Relaxed surfaces of Cu2AsLiS4 (I-4)

Miller indices refer to the conventional cell with roughly a = 5.2 Å, c = 10.4 Å. A slab's termination, or an adsorbate's site, needn't be the most stable one. Unless it was free, the lattice is the bulk crystal's, which may come from another functional.

A (101) slab (6 As, 12 Cu, 6 Li and 24 S atoms), relaxed in r2SCAN with the first 18 atoms held:
48
Lattice="6.5231 0 0 -2.2589 9.6477 0 0 0 28.3328" pbc="T T F"
Cu 4.391 0.942 11.801
Cu 0 5.766 11.801
S 2.237 0.462 12.479
S 4.369 5.286 12.479
Cu 1.129 2.384 12.984
Cu 3.262 7.208 12.984
S 5.486 1.981 13.548
S 1.095 6.805 13.548
As 4.391 3.825 14.166
As 0 8.649 14.166
S 2.29 3.303 14.71
S 4.422 8.127 14.71
Li 5.52 0.443 15.349
Li 1.129 5.267 15.349
S -1.104 4.731 15.928
S 1.028 9.555 15.928
Cu 2.259 1.885 16.532
Cu 4.391 6.709 16.532
S 1.882 8.931 7.602
S -0.135 4.271 7.707
Cu 6.021 0.212 7.922
S 3.186 5.866 8.643
Cu 3.447 1.092 8.677
S 1.213 1.19 8.699
Cu -1.173 5.927 8.768
As 0.033 3.012 9.407
As 2.138 7.616 9.429
S 4.467 2.422 10.069
S 0.015 7.239 10.052
Li 3.262 4.417 10.531
Li -1.136 9.249 10.549
S 1.071 3.822 11.213
S 3.17 8.61 11.167
S 0.116 1.446 17.207
S 2.233 6.248 17.206
Cu 5.519 3.366 17.75
Cu 1.115 8.152 17.748
S 3.335 2.922 18.284
S -1.078 7.76 18.267
As 0.181 0.023 18.921
As 2.185 4.742 18.869
S 2.239 9.319 19.379
S 0.155 4.269 19.47
Li -1.168 6.164 19.999
Li 3.108 1.497 20.151
Cu 2.569 7.448 20.308
S 1.012 0.638 20.764
S 3.152 5.465 20.752

A (100) slab (4 As, 8 Cu, 4 Li and 16 S atoms), relaxed in r2SCAN:
32
Lattice="5.274 0 0 0 10.7038 0 0 0 24.6712" pbc="T T F"
S 0.7 1.988 7.092
S 4.433 3.459 7.22
Cu 2.579 2.725 8.348
As 0.352 5.263 8.341
Li 2.685 7.938 8.581
Cu 0.35 0.549 8.691
S 4.095 6.421 9.587
S 3.732 1.258 9.668
S 1.256 9.463 9.667
S 1.424 4.022 9.81
Cu 5.272 7.928 10.866
Li 5.209 2.634 10.995
Cu 2.756 5.338 11.109
As 2.598 10.681 11.052
S 3.96 9.324 12.161
S 1.287 6.647 12.28
S 1.35 1.295 12.391
S 3.951 3.972 12.51
As 0.039 5.329 13.619
Cu 5.155 10.69 13.563
Li 2.702 7.986 13.676
Cu 2.639 2.576 13.806
S 1.213 9.374 14.861
S 1.381 4.111 15.004
S 4.179 6.61 15.003
S 3.816 1.069 15.085
Cu 2.287 5.901 15.98
Li 5.226 2.586 16.09
Cu 0.058 8.077 16.323
As 2.285 10.615 16.33
S 3.478 8.811 17.451
S 1.937 7.34 17.58

A (101) slab (3 As, 6 Cu, 3 Li and 12 S atoms), relaxed in r2SCAN with the first 8 atoms held:
24
Lattice="5.274 0 0 -2.637 5.9663 0 0 0 27.7534" pbc="T T F"
S -1.244 5.375 11.801
Cu 2.637 3.635 12.404
S 3.947 1.859 13.082
Cu 2.637 0.069 13.587
S 1.244 4.217 14.151
As 0 2.47 14.77
S 1.327 0.759 15.314
Li 2.637 4.87 15.952
S 1.008 1.907 7.13
Cu 0.353 0.15 8.102
S -1.324 4.082 8.311
Cu 2.399 2.414 8.706
S 3.795 0.541 9.319
As -0.035 4.734 10.015
S 1.342 3.08 10.629
Li -0.058 1.201 11.155
S -1.235 3.037 16.538
Cu 2.644 1.277 17.148
S 1.327 5.483 17.777
Cu -0.019 3.739 18.382
S 1.204 1.845 18.85
As 5.137 0.159 19.623
S -1.32 4.505 20.092
Li 3.062 2.343 20.155

A (112) slab (4 As, 8 Cu, 4 Li and 16 S atoms), relaxed in r2SCAN with the first 16 atoms held:
32
Lattice="6.5231 0 0 0 7.4586 0 0 0 24.1477" pbc="T T F"
As 4.391 0 10.13
Li 1.129 1.865 10.13
Cu 4.391 3.729 10.13
Cu 1.129 5.594 10.13
S 5.486 5.641 10.821
S 5.419 1.818 10.917
S 2.29 7.4 10.882
S 2.237 3.788 10.958
Cu 2.259 0 13.189
Cu 5.52 1.865 13.189
As 2.259 3.729 13.189
Li 5.52 5.594 13.189
S 3.354 1.911 13.881
S 0.158 3.671 13.941
S 0.105 0.059 14.018
S 3.287 5.547 13.977
As 0.046 3.735 6.793
Li 3.306 5.612 7.132
Cu 0.066 7.43 7.645
S 1.135 1.915 7.689
Cu 3.306 2.051 7.663
S 4.558 3.818 7.821
S 1.108 5.486 7.81
S 4.371 0.106 7.887
As 0.09 0.033 16.274
Li 3.308 1.9 16.324
Cu 0.065 3.775 16.28
Cu 3.374 5.616 16.286
S 4.509 3.857 16.858
S 1.192 5.693 16.991
S 4.556 7.414 17.016
S 1.029 1.811 17.112

A (123) slab (6 As, 12 Cu, 6 Li and 24 S atoms), relaxed in r2SCAN with the first 18 atoms held:
48
Lattice="6.5231 0 0 -2.1321 11.5987 0 0 0 25.6163" pbc="T T F"
Li 3.388 7.817 10.676
S 5.555 3.993 11.005
Cu 0.127 6.019 11.168
S 2.228 2.28 11.411
Cu 3.388 4.22 11.66
S 5.622 0.46 11.871
As 0.127 2.421 12.152
S 0.149 10.148 12.352
Li 3.388 0.623 12.644
S 3.423 8.397 12.973
Cu 4.518 10.423 13.136
S 0.096 6.684 13.379
Cu 1.256 8.624 13.627
S 3.49 4.864 13.839
As 4.518 6.826 14.119
S 0.149 2.953 14.319
Li 1.256 5.027 14.611
S 3.423 1.203 14.94
S 1.211 6.461 6.856
S 4.397 5.092 7.36
S 1.389 3.148 7.845
Cu 1.81 8.164 7.966
Cu -0.684 6.574 8.07
As 2.362 5.048 8.182
S 4.462 1.448 8.641
Li 5.638 3.436 8.596
S -0.896 11.153 8.945
Cu 2.377 1.578 9.218
S 2.258 9.565 9.487
Cu 3.544 11.592 9.636
S -0.924 7.668 9.938
As 0.123 9.66 10.189
S 2.286 5.728 10.347
Cu 4.498 3.232 15.14
S -2.033 11.118 15.299
Cu 1.277 1.492 15.661
S 1.254 9.303 15.802
As 2.407 11.225 16.125
S 4.562 7.384 16.295
Cu 2.338 7.513 16.497
Li -0.948 9.574 16.7
S 1.232 5.664 16.939
Cu -0.947 5.53 17.023
S 4.349 3.776 17.369
S 1.314 2.161 17.817
S 2.508 11.432 18.218
Li 5.554 2.011 18.336
As 2.273 4.079 18.296

A (102) slab (6 As, 12 Cu, 6 Li and 24 S atoms), relaxed in r2SCAN with the first 16 atoms held:
48
Lattice="5.274 0 0 0 15.0277 0 0 0 23.6525" pbc="T T F"
S 3.881 0.002 10.827
S 4.03 7.504 10.839
S 3.964 11.382 10.842
Cu 2.637 1.906 10.864
S 3.947 3.764 10.948
Cu 2.637 5.663 10.864
Li 2.637 9.42 10.864
As 2.637 13.177 10.864
Li 0 0.055 12.742
S 1.327 2.017 12.72
As 0 3.812 12.742
S 1.244 5.665 12.705
Cu 0 7.569 12.742
Cu 0 11.326 12.742
S 1.393 13.167 12.717
S 1.31 9.427 12.826
S 3.822 3.68 6.903
As 2.552 1.831 6.977
S 4.078 0.236 7.098
S 3.855 11.28 7.056
S 4.056 7.435 7.186
Li 2.766 13.314 7.164
Cu 2.957 5.535 7.601
Cu 3.029 9.39 7.59
Li 5.174 3.675 8.833
Cu 5.116 11.322 8.842
S 1.233 9.405 8.911
Cu 0.032 0.077 9.005
S 1.414 1.873 8.992
S 1.288 5.654 9.009
As 0.036 7.505 8.994
S 1.27 13.131 9.069
S 3.963 0.018 14.647
Cu 2.632 1.845 14.599
S 3.987 3.726 14.604
S 3.909 7.634 14.577
As 2.654 9.507 14.609
S 3.873 11.362 14.579
Cu 2.57 13.271 14.682
Li 2.433 5.683 14.9
Cu 0.336 7.612 15.993
Cu 0.364 3.705 16.106
Li 0.103 11.356 16.416
S 1.317 1.782 16.452
S 1.539 9.442 16.479
S 1.254 13.375 16.505
As 5.129 0.06 16.637
S 0.836 5.673 16.695

A (110) slab (3 As, 6 Cu, 3 Li and 12 S atoms), relaxed in r2SCAN with the first 8 atoms held:
24
Lattice="6.5231 0 0 -2.2589 6.1195 0 0 0 23.5686" pbc="T T F"
Li 3.262 0 10.846
Cu -1.129 3.06 10.846
S 1.037 3.751 10.799
S 5.495 0.788 10.893
As 0 0 12.711
Cu 2.132 3.06 12.711
S 4.286 3.888 12.652
S 2.101 0.752 12.769
S 5.542 0.786 6.968
Li -1.106 3.074 7.135
S 1.17 3.907 7.184
Cu 1.438 6.077 7.645
Cu 6.383 0.076 8.863
S 2.101 0.819 8.882
As 2.112 3.078 8.96
S 4.213 3.858 9.057
S 5.389 0.644 14.527
S 1.096 3.766 14.587
Cu 0.946 6.033 14.617
Li 5.323 3.084 14.715
Cu -1.988 5.813 16.045
S 2.175 0.778 16.432
As 1.979 3.068 16.584
S 4.119 3.723 16.666

A (213) slab (6 As, 12 Cu, 6 Li and 24 S atoms), relaxed in r2SCAN with the first 18 atoms held:
48
Lattice="6.5231 0 0 2.1321 11.5987 0 0 0 25.7091" pbc="T T F"
S 5.419 0.739 10.769
Cu 1.129 4.589 11.005
S 2.237 2.628 11.328
As 4.391 6.387 11.497
S 5.486 4.451 11.684
Li 7.653 8.186 11.989
S 2.29 6.132 12.207
Cu 4.391 9.984 12.481
S 5.419 7.933 12.736
Cu 5.52 0.184 12.973
S 2.237 9.822 13.295
As 2.259 1.983 13.465
S 3.354 0.047 13.652
Li 5.52 3.781 13.956
S 6.681 1.728 14.174
Cu 2.259 5.58 14.448
S 3.287 3.529 14.704
Cu 5.52 7.379 14.94
As 6.553 3.701 7.263
S 6.393 11.336 7.416
S 1.066 1.759 7.517
Cu 3.254 1.701 7.651
Li 3.27 5.337 8.103
S 4.506 3.412 8.28
S 1.065 5.132 8.766
Cu 6.531 7.028 9.082
S 4.317 7.073 9.358
As 6.498 10.833 9.475
S 7.629 8.855 9.64
Cu 3.274 9.006 9.66
Li 1.05 1.132 9.795
S 4.416 10.72 10.323
Cu 4.402 2.789 10.481
S 6.622 5.401 15.268
As 2.291 9.254 15.433
S 3.332 7.266 15.647
S 6.633 9.079 15.997
Li 5.39 11.167 15.984
Cu 6.549 1.166 16.431
S 3.189 10.675 16.782
Cu 3.341 2.905 16.939
S 4.505 1.085 17.159
As 6.557 4.629 17.402
S 1.173 2.762 17.635
Cu 6.932 7.718 17.584
Li 3.163 6.412 17.871
S 4.503 4.475 18.12
S 7.473 6.089 18.815

A (121) slab (5 As, 10 Cu, 5 Li and 20 S atoms), relaxed in r2SCAN with the first 16 atoms held:
40
Lattice="6.5231 0 0 -0.1269 9.9078 0 0 0 25.3845" pbc="T T F"
As 0 1.404 10.525
S 4.422 0.685 10.754
Cu 5.394 4.94 11.101
S 3.227 4.317 11.404
Cu 4.264 8.477 11.677
S 2.11 7.731 12.043
Li 3.262 2.106 12.253
S 1.028 1.358 12.506
As 2.132 5.642 12.828
S 0.031 4.923 13.057
Cu 1.003 9.179 13.404
S 5.359 8.556 13.708
Cu 0 2.807 13.98
S 4.369 2.062 14.346
Li 5.394 6.344 14.556
S 3.16 5.597 14.809
S 3.981 8.782 7.255
Li 5.314 3.911 7.824
S 3.378 2.727 8.026
Cu 5.856 9.459 7.991
As 4.174 6.676 8.146
S 2.034 6.211 8.427
Cu 3.566 0.631 8.611
S 1.168 0.115 9.122
Cu 2.304 4.126 9.306
S 0.078 3.504 9.79
Li 0.959 7.679 9.916
S 5.197 7.024 10.184
As 4.245 9.867 15.14
S 2.157 9.101 15.417
Cu 3.251 3.496 15.704
S 0.989 2.986 16.06
Cu 2.384 7.025 16.413
S 0.169 6.456 16.634
Li 0.937 0.717 16.731
S 5.115 9.748 17.148
Cu 4.872 7.551 17.367
As 0.164 4.434 17.609
S 4.292 4.139 17.652
S 3.526 6.042 18.171

A (110) slab (6 As, 12 Cu, 6 Li and 24 S atoms), relaxed in r2SCAN:
48
Lattice="7.4586 0 0 0 10.7038 0 0 0 25.4452" pbc="T T F"
S 6.024 9.422 6.949
As 0.401 10.632 7.127
S 2.192 9.214 7.334
Cu 4.127 10.275 7.678
S 3.727 6.43 8.605
Li 5.556 7.91 8.819
Li 2.032 2.889 8.944
S 0.289 1.284 8.974
S 3.936 1.343 9.101
S 0.215 6.754 9.128
Cu 2.284 7.931 9.21
Cu 5.893 2.341 9.488
S 5.633 4.201 10.63
Cu 3.765 5.627 10.635
As 0.045 5.497 10.845
Cu 0.02 0.022 10.871
As 3.768 0.043 10.931
S 1.829 4.171 10.938
S 1.936 9.447 10.857
S 5.566 9.423 10.86
Li 5.566 2.773 12.591
S 3.658 1.339 12.737
S 0.049 1.367 12.718
Cu 1.855 2.761 12.733
S 3.801 6.691 12.709
S 7.41 6.719 12.727
Cu 5.604 8.113 12.712
Li 1.892 8.125 12.855
As 3.691 5.395 14.515
S 5.629 9.523 14.507
As 7.414 0.145 14.6
S 1.892 4.072 14.585
S 5.523 4.095 14.588
Cu 7.439 5.374 14.574
Cu 3.694 0.275 14.81
S 1.826 9.552 14.815
Cu 1.566 7.692 15.957
Cu 5.175 2.579 16.235
S 7.244 1.402 16.317
S 3.523 6.695 16.344
S 7.17 6.636 16.471
Li 5.427 8.241 16.502
Li 1.902 2.558 16.626
S 3.732 1.078 16.841
Cu 3.331 4.923 17.767
S 5.267 3.862 18.111
As 7.057 5.28 18.318
S 1.434 4.07 18.496
